Relaxed structures from a DFT study of an adlayer of PhEt on Mo(111)

They can include metastable forms and reference structures, such as a clean host or a free molecule. Learned potentials proposed many of the starting structures, and made any amorphous part.

A slab (C32H40Mo108), relaxed in rev-vdW-DF2 with the first 54 atoms held:
180
Lattice="13.3588 0 0 -6.6794 11.5691 0 0 0 30" pbc="T T F"
Mo 0 2.571 6
Mo 4.453 2.571 6
Mo 8.906 2.571 6
Mo -2.226 6.427 6
Mo 2.227 6.427 6
Mo 6.679 6.427 6
Mo -4.453 10.284 6
Mo 0 10.284 6
Mo 4.453 10.284 6
Mo 2.227 1.286 6.909
Mo 6.679 1.286 6.909
Mo 11.132 1.286 6.909
Mo 0 5.142 6.909
Mo 4.453 5.142 6.909
Mo 8.906 5.142 6.909
Mo -2.226 8.998 6.909
Mo 2.226 8.998 6.909
Mo 6.679 8.998 6.909
Mo 0 0 7.818
Mo 4.453 0 7.818
Mo 8.906 0 7.818
Mo -2.227 3.856 7.818
Mo 2.226 3.856 7.818
Mo 6.679 3.856 7.818
Mo -4.453 7.713 7.818
Mo 0 7.713 7.818
Mo 4.453 7.713 7.818
Mo 0 2.571 8.727
Mo 4.453 2.571 8.727
Mo 8.906 2.571 8.727
Mo -2.226 6.427 8.727
Mo 2.227 6.427 8.727
Mo 6.679 6.427 8.727
Mo -4.453 10.284 8.727
Mo 0 10.284 8.727
Mo 4.453 10.284 8.727
Mo 2.227 1.286 9.636
Mo 6.679 1.286 9.636
Mo 11.132 1.286 9.636
Mo 0 5.142 9.636
Mo 4.453 5.142 9.636
Mo 8.906 5.142 9.636
Mo -2.226 8.998 9.636
Mo 2.226 8.998 9.636
Mo 6.679 8.998 9.636
Mo 0 0 10.545
Mo 4.453 0 10.545
Mo 8.906 0 10.545
Mo -2.227 3.856 10.545
Mo 2.226 3.856 10.545
Mo 6.679 3.856 10.545
Mo -4.453 7.713 10.545
Mo 0 7.713 10.545
Mo 4.453 7.713 10.545
Mo 2.214 6.431 11.447
Mo 4.45 10.282 11.449
Mo 0.007 2.572 11.453
Mo 4.46 2.563 11.476
Mo 8.896 2.573 11.466
Mo -2.227 6.437 11.475
Mo 6.692 6.424 11.471
Mo -4.456 10.285 11.481
Mo -0.008 10.283 11.482
Mo 2.246 1.28 12.391
Mo 6.675 1.284 12.403
Mo 11.134 1.286 12.356
Mo 4.462 5.134 12.374
Mo 8.913 5.143 12.398
Mo 0 5.15 12.364
Mo -2.242 9.011 12.39
Mo 2.216 8.994 12.371
Mo 6.689 8.996 12.379
Mo 4.454 7.695 13.231
Mo 8.9 0.006 13.274
Mo 6.689 3.85 13.329
Mo -2.225 3.857 13.266
Mo 2.245 3.856 13.253
Mo -4.444 7.741 13.315
Mo -0.012 7.716 13.334
Mo -6.668 11.567 13.267
Mo -2.257 11.551 13.335
Mo 0.035 2.585 14.123
Mo 2.226 6.428 14.13
Mo 4.449 10.255 14.108
Mo 4.466 2.578 14.204
Mo 8.892 2.581 14.207
Mo -2.217 6.405 14.208
Mo 6.675 6.396 14.188
Mo -4.51 10.339 14.24
Mo 0.004 10.288 14.188
Mo 11.143 1.277 15.009
Mo 4.451 5.156 15.029
Mo 8.925 5.161 15.043
Mo 6.665 1.257 15.06
Mo 0.042 5.135 15.094
Mo 2.25 8.985 15.088
Mo 6.619 8.983 15.088
Mo 2.177 1.377 15.185
Mo -2.199 8.994 15.169
Mo 2.309 11.537 15.749
Mo 13.271 0.016 15.795
Mo -2.152 3.791 15.757
Mo 2.256 3.986 15.847
Mo 0.049 7.639 15.824
Mo 4.423 7.685 15.794
Mo -4.466 7.75 15.78
Mo 4.392 0.048 15.876
Mo 6.729 3.846 16.026
C -1.587 8.654 17.275
C 0.689 1.509 17.374
C -3 8.221 17.429
C -0.585 2.189 17.519
C 1.924 2.333 17.479
C -0.685 3.623 17.488
C 0.578 4.421 17.466
C 5.585 8.948 17.507
C -1.346 10.069 17.511
C 2.946 10.141 17.462
H -0.304 10.403 17.506
C 5.471 10.44 17.472
C 4.107 10.982 17.516
H -3.087 7.118 17.565
C 3.1 8.665 17.56
H 4.492 2.674 17.748
H 9.938 2.805 17.68
H -0.859 7.934 17.745
C 5.431 4.635 17.806
H 4.485 5.18 17.758
H 6.682 6.417 17.757
H 1.006 8.38 17.782
C 5.428 3.216 17.856
C 1.802 3.729 17.915
C 6.664 5.332 17.854
H 0.456 5.4 17.947
H 1.963 6.873 17.896
C 4.422 8.177 17.884
H 6.53 8.584 17.927
H 0.773 0.586 17.969
H 11.986 1.647 18.042
H 2.753 1.799 17.958
C 6.643 2.504 17.989
C 7.881 4.616 17.963
H 8.828 5.156 18.044
H 2.058 10.527 18.006
H 10.677 0.355 18.053
H 6.639 1.415 18.083
H 8.975 1.393 18.101
C 7.877 3.199 18.068
C -2.339 10.911 18.111
H -1.454 4.041 18.172
C 1.94 7.933 18.198
C -3.862 9.02 18.291
H 6.073 10.871 18.294
C 9.135 2.456 18.364
H 4.529 7.262 18.479
H 4.689 0.271 18.588
C -3.556 10.319 18.628
H -4.725 8.537 18.764
C 2.443 4.179 19.213
H 2.636 5.265 19.194
H 3.415 3.686 19.358
H 2.283 0.541 19.488
C 1.855 8.061 19.725
C -4.318 11.034 19.712
C 9.575 2.583 19.826
H -5.347 10.639 19.767
H 10.499 2.015 20.014
H 1.818 9.117 20.032
H 9.766 3.635 20.088
H 0.955 7.56 20.114
H 2.733 7.602 20.204
H 0.568 4.367 20.327
C 1.537 3.852 20.412
H 8.796 2.204 20.505
H 1.337 2.771 20.467
C -3.643 10.877 21.085
H -2.616 11.272 21.065
H 2.009 4.163 21.356
H -3.589 9.816 21.373
H -4.201 11.42 21.863

A slab (C32H40Mo108), relaxed in rev-vdW-DF2 with the first 54 atoms held:
180
Lattice="13.3588 0 0 -6.6794 11.5691 0 0 0 30" pbc="T T F"
Mo 0 2.571 6
Mo 4.453 2.571 6
Mo 8.906 2.571 6
Mo -2.226 6.427 6
Mo 2.227 6.427 6
Mo 6.679 6.427 6
Mo -4.453 10.284 6
Mo 0 10.284 6
Mo 4.453 10.284 6
Mo 2.227 1.286 6.909
Mo 6.679 1.286 6.909
Mo 11.132 1.286 6.909
Mo 0 5.142 6.909
Mo 4.453 5.142 6.909
Mo 8.906 5.142 6.909
Mo -2.226 8.998 6.909
Mo 2.226 8.998 6.909
Mo 6.679 8.998 6.909
Mo 0 0 7.818
Mo 4.453 0 7.818
Mo 8.906 0 7.818
Mo -2.227 3.856 7.818
Mo 2.226 3.856 7.818
Mo 6.679 3.856 7.818
Mo -4.453 7.713 7.818
Mo 0 7.713 7.818
Mo 4.453 7.713 7.818
Mo 0 2.571 8.727
Mo 4.453 2.571 8.727
Mo 8.906 2.571 8.727
Mo -2.226 6.427 8.727
Mo 2.227 6.427 8.727
Mo 6.679 6.427 8.727
Mo -4.453 10.284 8.727
Mo 0 10.284 8.727
Mo 4.453 10.284 8.727
Mo 2.227 1.286 9.636
Mo 6.679 1.286 9.636
Mo 11.132 1.286 9.636
Mo 0 5.142 9.636
Mo 4.453 5.142 9.636
Mo 8.906 5.142 9.636
Mo -2.226 8.998 9.636
Mo 2.226 8.998 9.636
Mo 6.679 8.998 9.636
Mo 0 0 10.545
Mo 4.453 0 10.545
Mo 8.906 0 10.545
Mo -2.227 3.856 10.545
Mo 2.226 3.856 10.545
Mo 6.679 3.856 10.545
Mo -4.453 7.713 10.545
Mo 0 7.713 10.545
Mo 4.453 7.713 10.545
Mo 2.218 6.434 11.445
Mo 0.004 2.575 11.452
Mo 4.458 2.56 11.476
Mo 8.895 2.575 11.465
Mo -2.231 6.438 11.475
Mo 6.69 6.422 11.475
Mo -4.456 10.284 11.482
Mo -0.004 10.279 11.478
Mo 4.458 10.281 11.451
Mo 2.238 1.279 12.39
Mo 6.677 1.279 12.403
Mo 11.134 1.286 12.357
Mo 4.461 5.128 12.376
Mo 8.903 5.143 12.398
Mo -0.001 5.153 12.36
Mo -2.243 9.008 12.39
Mo 2.226 8.997 12.369
Mo 6.692 8.991 12.383
Mo 2.241 3.865 13.249
Mo 4.465 7.696 13.239
Mo 0.016 0.001 13.273
Mo 8.912 0.004 13.27
Mo 6.679 3.837 13.331
Mo 11.122 3.864 13.263
Mo -4.455 7.747 13.327
Mo -0.012 7.711 13.334
Mo -2.246 11.542 13.324
Mo 0.024 2.597 14.12
Mo 2.231 6.425 14.12
Mo 4.47 10.257 14.119
Mo 4.464 2.565 14.211
Mo 8.88 2.565 14.207
Mo -2.219 6.413 14.199
Mo 6.665 6.4 14.195
Mo -4.516 10.325 14.242
Mo 0.017 10.291 14.185
Mo 11.141 1.286 15.01
Mo 4.443 5.15 15.031
Mo 8.894 5.174 15.036
Mo 6.689 1.236 15.065
Mo 2.204 1.377 15.143
Mo 0.024 5.127 15.109
Mo 2.253 8.974 15.054
Mo 6.607 8.998 15.129
Mo -2.193 8.99 15.168
Mo 11.136 3.818 15.728
Mo 13.288 0.064 15.802
Mo 2.238 3.948 15.848
Mo 0.1 7.64 15.812
Mo -4.454 7.737 15.799
Mo 4.384 7.666 15.808
Mo 2.361 11.485 15.78
Mo 4.378 0.024 15.859
Mo 6.705 3.811 16.025
C -1.531 8.646 17.26
C 0.293 1.695 17.429
C -0.728 4.019 17.423
C -2.912 8.131 17.416
C 5.852 10.193 17.442
C 1.639 2.361 17.481
C -0.864 2.597 17.477
C 0.623 4.631 17.453
H -2.953 7.026 17.523
C 5.752 8.713 17.473
C -1.375 10.072 17.495
C 3.334 10.351 17.547
H -0.35 10.456 17.515
H 9.279 1.63 17.621
H 4.436 2.537 17.648
C 4.648 10.967 17.585
H 4.395 5.044 17.731
H -0.739 7.984 17.722
C 3.262 8.869 17.683
C 5.364 3.089 17.797
C 5.346 4.508 17.789
H 6.57 6.306 17.845
C 6.592 2.391 17.924
C 1.723 3.766 17.908
H -1.513 4.616 17.932
C 6.567 5.221 17.899
H 0.639 5.625 17.921
C 4.484 8.151 17.906
H 6.64 8.218 17.877
H 6.598 1.299 17.99
H 2.406 1.736 17.958
H 11.622 2.208 18.003
C 7.786 4.522 18.047
H 1.148 8.862 18.025
H 6.73 10.568 17.993
H 11.406 0.358 18.094
C 7.809 3.106 18.094
C -2.426 10.86 18.081
H 0.214 0.957 18.248
H 8.72 5.075 18.174
H 1.917 7.264 18.177
H 2.605 10.858 18.214
C -3.829 8.879 18.268
C 9.072 2.379 18.42
H 9.906 3.099 18.366
C 2.041 8.336 18.411
H 4.465 7.221 18.488
H 4.545 0.238 18.56
C -3.606 10.2 18.593
H -4.648 8.343 18.761
C 2.417 4.139 19.202
H 2.7 5.208 19.191
H 1.941 0.331 19.275
H 3.346 3.562 19.327
C -4.446 10.898 19.629
C 9.043 1.712 19.799
H -5.377 10.329 19.787
H 8.229 0.972 19.866
C 2.099 8.526 19.935
H 9.99 1.191 20.005
H 2.227 9.587 20.199
H 0.571 4.46 20.332
C 1.499 3.873 20.405
H 2.942 7.968 20.37
H 1.172 8.168 20.41
H 1.219 2.809 20.452
H 8.881 2.457 20.592
H 3.883 0.076 20.862
C -3.718 11.054 20.974
H 2.001 4.138 21.348
H -3.438 10.071 21.382
H -4.359 11.564 21.709

A slab (C32H40Mo108), relaxed in rev-vdW-DF2 with the first 54 atoms held:
180
Lattice="13.3588 0 0 -6.6794 11.5691 0 0 0 30" pbc="T T F"
Mo 0 2.571 6
Mo 4.453 2.571 6
Mo 8.906 2.571 6
Mo -2.226 6.427 6
Mo 2.227 6.427 6
Mo 6.679 6.427 6
Mo -4.453 10.284 6
Mo 0 10.284 6
Mo 4.453 10.284 6
Mo 2.227 1.286 6.909
Mo 6.679 1.286 6.909
Mo 11.132 1.286 6.909
Mo 0 5.142 6.909
Mo 4.453 5.142 6.909
Mo 8.906 5.142 6.909
Mo -2.226 8.998 6.909
Mo 2.226 8.998 6.909
Mo 6.679 8.998 6.909
Mo 0 0 7.818
Mo 4.453 0 7.818
Mo 8.906 0 7.818
Mo -2.227 3.856 7.818
Mo 2.226 3.856 7.818
Mo 6.679 3.856 7.818
Mo -4.453 7.713 7.818
Mo 0 7.713 7.818
Mo 4.453 7.713 7.818
Mo 0 2.571 8.727
Mo 4.453 2.571 8.727
Mo 8.906 2.571 8.727
Mo -2.226 6.427 8.727
Mo 2.227 6.427 8.727
Mo 6.679 6.427 8.727
Mo -4.453 10.284 8.727
Mo 0 10.284 8.727
Mo 4.453 10.284 8.727
Mo 2.227 1.286 9.636
Mo 6.679 1.286 9.636
Mo 11.132 1.286 9.636
Mo 0 5.142 9.636
Mo 4.453 5.142 9.636
Mo 8.906 5.142 9.636
Mo -2.226 8.998 9.636
Mo 2.226 8.998 9.636
Mo 6.679 8.998 9.636
Mo 0 0 10.545
Mo 4.453 0 10.545
Mo 8.906 0 10.545
Mo -2.227 3.856 10.545
Mo 2.226 3.856 10.545
Mo 6.679 3.856 10.545
Mo -4.453 7.713 10.545
Mo 0 7.713 10.545
Mo 4.453 7.713 10.545
Mo 2.217 6.432 11.449
Mo -0.001 2.568 11.468
Mo 4.456 2.562 11.47
Mo 8.902 2.578 11.467
Mo -2.221 6.436 11.478
Mo 6.691 6.424 11.47
Mo -4.465 10.287 11.481
Mo -0.012 10.283 11.477
Mo 4.449 10.284 11.452
Mo 2.233 1.274 12.389
Mo 6.672 1.289 12.389
Mo 11.127 1.283 12.387
Mo 4.466 5.125 12.367
Mo 8.921 5.149 12.396
Mo 0.01 5.151 12.379
Mo -2.242 9.008 12.382
Mo 2.214 8.995 12.371
Mo 6.682 8.999 12.389
Mo 4.449 7.698 13.23
Mo 8.897 0.008 13.256
Mo -2.224 3.863 13.286
Mo 2.236 3.853 13.251
Mo 6.696 3.853 13.319
Mo -4.432 7.742 13.318
Mo 0.005 7.716 13.342
Mo -2.268 11.551 13.314
Mo 6.676 11.567 13.301
Mo 0.015 2.572 14.146
Mo 2.247 6.429 14.124
Mo 4.426 10.269 14.129
Mo 4.464 2.559 14.191
Mo 8.887 2.591 14.202
Mo -2.197 6.426 14.215
Mo 6.695 6.393 14.186
Mo -4.501 10.328 14.243
Mo -0.017 10.295 14.163
Mo 6.644 1.272 15.035
Mo 4.472 5.118 15.008
Mo 8.916 5.18 15.04
Mo 11.12 1.284 15.099
Mo 0.062 5.138 15.139
Mo 2.249 9.015 15.139
Mo 6.654 8.968 15.06
Mo 2.132 1.357 15.184
Mo -2.195 9.005 15.176
Mo 8.895 0.043 15.733
Mo 4.451 7.679 15.715
Mo -2.16 3.819 15.755
Mo 2.317 3.962 15.831
Mo 0.088 7.656 15.821
Mo -4.411 7.756 15.792
Mo 4.344 0.081 15.858
Mo 6.51 11.475 15.854
Mo 6.728 3.857 16.018
C 0.497 1.752 17.107
C -0.73 2.607 17.269
C -0.584 4.051 17.346
C -1.481 8.765 17.26
C 0.778 4.635 17.444
C 2.658 10.063 17.424
H -0.2 10.52 17.441
C 1.785 2.354 17.486
C -2.893 8.313 17.479
C 3.354 8.765 17.477
C -1.235 10.179 17.494
H 6.266 6.467 17.579
C 4.813 8.76 17.615
C 5.569 10.005 17.614
C 3.429 11.299 17.571
C 4.888 11.251 17.647
H 0.414 0.79 17.688
H 9.947 2.957 17.698
H 4.294 4.902 17.67
H -2.936 7.219 17.674
H -0.703 8.083 17.731
H 4.7 2.433 17.817
C 5.314 4.516 17.755
C 6.414 5.404 17.757
C 5.541 3.12 17.886
C 1.853 3.743 17.922
C 7.727 4.906 17.919
H 0.803 5.62 17.925
H 1.556 7.687 17.929
H 2.493 1.683 17.989
H 11.919 2.19 17.99
H -1.32 4.579 17.98
H 8.562 5.605 17.971
H 2.997 6.69 17.988
H 1.7 10.053 17.964
C 6.856 2.635 18.108
H 6.554 9.964 18.086
C -2.212 11.022 18.083
H 9.648 0.48 18.225
C 7.95 3.529 18.191
H 12.004 0.441 18.3
H 7.018 1.568 18.281
C 2.62 7.691 18.264
H 5.216 7.981 18.28
H 7.682 8.192 18.265
C -3.735 9.119 18.372
H 4.808 0.399 18.523
C 9.31 3.067 18.61
C -3.437 10.44 18.588
H 9.222 2.054 19.028
C 8.465 8.409 19.03
H -4.081 11.061 19.214
C 2.495 4.037 19.263
H 10.184 4.976 19.259
H 2.833 5.083 19.321
H 3.388 3.408 19.404
H 8.819 7.412 19.352
C 9.985 3.967 19.649
C 2.677 7.893 19.784
H 10.95 3.539 19.961
H 7.425 10.097 19.979
H 2.309 8.894 20.057
H 3.708 7.802 20.157
C 7.832 9.106 20.232
H 0.615 4.411 20.315
H 2.059 7.147 20.308
H 1.162 2.721 20.387
C 1.504 3.767 20.405
H 9.352 4.072 20.543
H 7.002 8.505 20.631
H -4.785 9.246 21.032
H 1.969 3.96 21.384

A slab (C40H50Mo108), relaxed in rev-vdW-DF2 with the first 54 atoms held:
198
Lattice="13.3588 0 0 -6.6794 11.5691 0 0 0 30" pbc="T T F"
Mo 0 2.571 6
Mo 4.453 2.571 6
Mo 8.906 2.571 6
Mo -2.226 6.427 6
Mo 2.227 6.427 6
Mo 6.679 6.427 6
Mo -4.453 10.284 6
Mo 0 10.284 6
Mo 4.453 10.284 6
Mo 2.227 1.286 6.909
Mo 6.679 1.286 6.909
Mo 11.132 1.286 6.909
Mo 0 5.142 6.909
Mo 4.453 5.142 6.909
Mo 8.906 5.142 6.909
Mo -2.226 8.998 6.909
Mo 2.226 8.998 6.909
Mo 6.679 8.998 6.909
Mo 0 0 7.818
Mo 4.453 0 7.818
Mo 8.906 0 7.818
Mo -2.227 3.856 7.818
Mo 2.226 3.856 7.818
Mo 6.679 3.856 7.818
Mo -4.453 7.713 7.818
Mo 0 7.713 7.818
Mo 4.453 7.713 7.818
Mo 0 2.571 8.727
Mo 4.453 2.571 8.727
Mo 8.906 2.571 8.727
Mo -2.226 6.427 8.727
Mo 2.227 6.427 8.727
Mo 6.679 6.427 8.727
Mo -4.453 10.284 8.727
Mo 0 10.284 8.727
Mo 4.453 10.284 8.727
Mo 2.227 1.286 9.636
Mo 6.679 1.286 9.636
Mo 11.132 1.286 9.636
Mo 0 5.142 9.636
Mo 4.453 5.142 9.636
Mo 8.906 5.142 9.636
Mo -2.226 8.998 9.636
Mo 2.226 8.998 9.636
Mo 6.679 8.998 9.636
Mo 0 0 10.545
Mo 4.453 0 10.545
Mo 8.906 0 10.545
Mo -2.227 3.856 10.545
Mo 2.226 3.856 10.545
Mo 6.679 3.856 10.545
Mo -4.453 7.713 10.545
Mo 0 7.713 10.545
Mo 4.453 7.713 10.545
Mo 0.008 2.567 11.46
Mo 4.453 2.58 11.478
Mo 8.898 2.583 11.458
Mo -2.233 6.427 11.457
Mo 2.224 6.432 11.477
Mo 6.672 6.433 11.475
Mo -4.439 10.277 11.466
Mo -0.003 10.277 11.466
Mo 4.453 10.272 11.466
Mo 2.241 1.288 12.389
Mo 6.681 1.302 12.385
Mo 11.141 1.273 12.36
Mo 0 5.136 12.391
Mo 8.893 5.149 12.389
Mo 4.452 5.152 12.395
Mo -2.224 8.987 12.395
Mo 2.225 8.987 12.392
Mo 6.69 8.996 12.353
Mo 8.895 0.004 13.236
Mo 11.13 3.842 13.245
Mo 2.214 3.874 13.319
Mo 6.695 3.867 13.332
Mo -0.003 7.708 13.3
Mo 4.442 7.744 13.334
Mo 8.897 7.72 13.287
Mo 6.698 11.519 13.263
Mo -2.204 11.568 13.29
Mo 0.01 2.505 14.215
Mo 8.905 2.587 14.171
Mo -2.234 6.406 14.15
Mo 6.675 6.453 14.237
Mo -4.451 10.313 14.19
Mo 0.024 10.286 14.15
Mo 4.456 10.302 14.153
Mo 4.474 2.565 14.259
Mo 2.171 6.457 14.259
Mo 11.132 1.241 14.975
Mo 2.254 1.31 15.021
Mo 4.434 5.17 15.022
Mo 6.717 1.305 15.128
Mo -0.041 5.121 15.09
Mo -2.236 8.979 15.12
Mo 8.939 5.167 15.152
Mo 2.163 9.046 15.161
Mo 6.668 8.998 15.156
Mo 11.159 3.747 15.72
Mo 8.973 0.12 15.801
Mo 2.247 3.866 15.751
Mo 6.646 3.946 15.828
Mo -4.44 7.72 15.797
Mo 4.351 7.664 15.802
Mo -2.147 11.539 15.772
Mo 0.068 0.116 15.878
Mo -0.105 7.655 15.86
C 0.532 9.539 17.146
C 5.853 8.984 17.246
C -0.706 10.369 17.313
C 6.1 0.241 17.391
C 7.468 0.829 17.426
C 7.324 8.84 17.365
H 4.256 10.461 17.353
C 10.269 4.902 17.478
C 9.52 6.159 17.473
C 5.328 10.324 17.479
C -1.637 4.878 17.583
C -0.917 6.149 17.592
C -3.104 7.412 17.617
C 1.799 10.149 17.568
C -1.64 7.383 17.662
H 5.257 8.146 17.711
H 0.454 8.561 17.689
C -5.295 10.046 17.721
H 7.528 1.846 17.814
H 7.648 7.897 17.836
H -4.202 9.977 17.755
C 1.871 11.539 17.924
H 5.372 0.755 18.049
H -1.394 2.76 18
H 9.743 4.062 17.952
H 8.565 6.092 18.006
H 2.536 9.48 18.027
H -1.453 9.929 17.985
H 5.799 3.059 18.057
H 4.432 5.124 18.099
H 0.05 6.12 18.111
C -5.865 11.25 18.142
C 6.069 11.374 18.052
H 0.062 3.719 18.206
H -3.537 8.133 18.326
H -1.225 8.126 18.348
H 12.242 0.691 18.44
C -1.029 3.738 18.388
H 2.66 0.724 18.464
C 6.186 3.955 18.569
C 5.379 5.097 18.642
H 1.217 1.704 18.744
C 1.641 0.696 18.892
H 9.73 1.501 18.871
H 1.88 5.227 18.971
C 9.409 0.461 19.068
H 1.883 7.603 19.058
H 3.646 11.427 19.146
H 7.988 3.014 19.341
C 7.364 3.909 19.336
C 5.763 6.184 19.43
H 5.097 7.046 19.499
H 2.765 3.088 19.84
C -1.322 3.821 19.893
C 2.34 5.194 19.965
H 10.954 3.761 20.089
C 7.739 5 20.112
H 6.273 8.98 20.109
C 6.951 6.164 20.165
C 1.936 7.678 20.158
H -0.955 4.772 20.309
H 0.197 8.998 20.297
C 1.699 0.357 20.389
C 8.657 0.388 20.406
H 7.712 0.953 20.369
H -0.828 3 20.437
H 2.65 8.491 20.383
C 2.843 3.988 20.452
H -0.182 7.266 20.488
H -4.529 10.933 20.543
H 8.38 7.688 20.585
H 8.669 4.958 20.687
C 2.465 6.377 20.701
C 0.557 8.047 20.721
H 1.73 10.914 20.654
H 0.688 0.336 20.824
H 2.292 1.095 20.948
C 7.415 7.338 20.998
C 6.449 8.517 21.092
H 9.269 0.799 21.224
H 5.477 8.206 21.505
C 3.477 3.945 21.693
H 0.598 8.155 21.816
H 6.861 9.295 21.751
C 3.096 6.319 21.951
H 7.653 6.97 22.012
H 3.887 3.006 22.069
C 3.6 5.115 22.444
H 3.206 7.235 22.539
H 4.101 5.092 23.413

A slab (C40H50Mo108), relaxed in rev-vdW-DF2 with the first 54 atoms held:
198
Lattice="13.3588 0 0 -6.6794 11.5691 0 0 0 30" pbc="T T F"
Mo 0 2.571 6
Mo 4.453 2.571 6
Mo 8.906 2.571 6
Mo -2.226 6.427 6
Mo 2.227 6.427 6
Mo 6.679 6.427 6
Mo -4.453 10.284 6
Mo 0 10.284 6
Mo 4.453 10.284 6
Mo 2.227 1.286 6.909
Mo 6.679 1.286 6.909
Mo 11.132 1.286 6.909
Mo 0 5.142 6.909
Mo 4.453 5.142 6.909
Mo 8.906 5.142 6.909
Mo -2.226 8.998 6.909
Mo 2.226 8.998 6.909
Mo 6.679 8.998 6.909
Mo 0 0 7.818
Mo 4.453 0 7.818
Mo 8.906 0 7.818
Mo -2.227 3.856 7.818
Mo 2.226 3.856 7.818
Mo 6.679 3.856 7.818
Mo -4.453 7.713 7.818
Mo 0 7.713 7.818
Mo 4.453 7.713 7.818
Mo 0 2.571 8.727
Mo 4.453 2.571 8.727
Mo 8.906 2.571 8.727
Mo -2.226 6.427 8.727
Mo 2.227 6.427 8.727
Mo 6.679 6.427 8.727
Mo -4.453 10.284 8.727
Mo 0 10.284 8.727
Mo 4.453 10.284 8.727
Mo 2.227 1.286 9.636
Mo 6.679 1.286 9.636
Mo 11.132 1.286 9.636
Mo 0 5.142 9.636
Mo 4.453 5.142 9.636
Mo 8.906 5.142 9.636
Mo -2.226 8.998 9.636
Mo 2.226 8.998 9.636
Mo 6.679 8.998 9.636
Mo 0 0 10.545
Mo 4.453 0 10.545
Mo 8.906 0 10.545
Mo -2.227 3.856 10.545
Mo 2.226 3.856 10.545
Mo 6.679 3.856 10.545
Mo -4.453 7.713 10.545
Mo 0 7.713 10.545
Mo 4.453 7.713 10.545
Mo 0.006 2.58 11.456
Mo 4.451 2.569 11.456
Mo 8.902 2.569 11.463
Mo -2.224 6.433 11.472
Mo 2.222 6.429 11.475
Mo 6.678 6.426 11.467
Mo -4.451 10.278 11.461
Mo 0.005 10.282 11.471
Mo 4.445 10.28 11.464
Mo 11.146 1.293 12.338
Mo 2.219 1.282 12.396
Mo 6.687 1.279 12.396
Mo -0.001 5.144 12.398
Mo 4.451 5.136 12.401
Mo 8.913 5.145 12.396
Mo -2.231 8.989 12.387
Mo 2.223 8.992 12.391
Mo 6.683 8.996 12.381
Mo -2.23 11.556 13.241
Mo 0.004 0.019 13.27
Mo 8.914 0.021 13.309
Mo -2.221 3.85 13.263
Mo 2.221 3.858 13.277
Mo 6.686 3.852 13.284
Mo 0.006 7.716 13.327
Mo 4.451 7.691 13.305
Mo 8.896 7.704 13.28
Mo 0.014 2.564 14.207
Mo 4.458 2.559 14.151
Mo 8.907 2.593 14.187
Mo -2.204 6.418 14.217
Mo 2.198 6.433 14.248
Mo 6.686 6.399 14.23
Mo -4.501 10.297 14.212
Mo 0.013 10.266 14.2
Mo 4.481 10.291 14.167
Mo 8.947 5.133 15.042
Mo -2.262 8.957 15.012
Mo 2.256 9.017 15.036
Mo 6.668 9.046 15.012
Mo 2.22 1.268 15.14
Mo 6.67 1.284 15.121
Mo 11.192 1.319 15.064
Mo -0.032 5.145 15.06
Mo 4.454 5.115 15.094
Mo 2.25 3.865 15.747
Mo 4.469 7.748 15.731
Mo -2.245 11.534 15.691
Mo 6.683 3.818 15.794
Mo 8.843 7.7 15.782
Mo 2.24 11.531 15.75
Mo 13.31 0.018 15.908
Mo -2.152 3.828 15.864
Mo -0.025 7.784 16.033
C 11.393 0.621 17.288
C 10.75 1.953 17.32
C 3.679 1.225 17.433
H 9.658 1.937 17.434
H 4.01 11.337 17.42
C 5.148 1.151 17.454
C 3.022 2.533 17.464
C 3.837 3.721 17.529
C 5.979 2.365 17.612
C 5.291 3.636 17.612
H -2.676 7.3 17.648
H 7.383 8.226 17.574
H -2.058 9.72 17.569
C -1.631 7.601 17.742
C -1.261 8.969 17.652
H 0.391 10.391 17.706
C 0.098 9.344 17.81
H 3.168 0.444 18.01
C 12.684 0.436 17.998
H 2.049 2.571 17.976
C 11.445 3.067 17.967
C -0.651 6.618 18.008
H 5.527 0.315 18.063
H 8.441 3.742 18.058
H 3.422 4.566 18.078
H -0.939 5.571 18.111
C 1.07 8.358 18.09
H 5.76 4.452 18.18
C 0.699 6.999 18.223
H 7.711 1.269 18.262
H 7.859 5.899 18.318
H 2.666 6.243 18.259
H 4.795 6.788 18.289
C 8.191 8.027 18.311
H 2.108 8.65 18.252
H 10.793 3.862 18.377
H 1.397 4.999 18.382
H 4.325 9.236 18.387
H 6.168 10.993 18.408
H -4.702 10.118 18.528
C 7.097 2.119 18.627
C -0.736 2.776 18.749
C 1.695 6.008 18.721
C -0.175 1.523 18.819
C 8.401 6.723 18.78
C -4.512 9.111 18.911
C 8.003 3.29 18.97
C 4.985 7.35 19.215
H 1.741 0.703 19.321
C 4.728 8.72 19.267
H -0.357 3.569 19.399
H 7.454 4.075 19.511
H 6.618 1.762 19.564
H 8.832 2.96 19.614
C 0.876 1.152 19.84
C 9.289 6.511 19.837
C -3.63 8.908 19.977
H -2.959 10.949 19.996
H 1.852 3.073 20.195
H 9.473 5.498 20.204
C 1.817 6.044 20.25
H 5.721 5.618 20.267
C 5.521 6.693 20.318
C -3.42 7.594 20.428
C 5.013 9.429 20.435
H 0.463 0.325 20.451
H 4.813 10.503 20.484
H 2.574 5.327 20.602
H 2.122 7.045 20.591
H 0.856 5.795 20.728
C -2.934 10.063 20.653
C 1.373 2.26 20.761
H -1.869 9.812 20.799
H -2.718 7.42 21.249
H 0.554 2.697 21.353
H 2.121 1.864 21.464
C 5.835 7.395 21.49
C 5.57 8.769 21.532
H -4.631 10.674 21.88
C -3.57 10.41 22.006
H 7.217 5.994 22.33
H 5.811 9.332 22.439
H -3.055 11.259 22.48
C 6.414 6.667 22.675
H -3.52 9.553 22.694
H 4.89 5.106 22.771
C 5.356 5.853 23.432
H 6.883 7.394 23.358
H 4.556 6.507 23.809
H 5.799 5.322 24.287
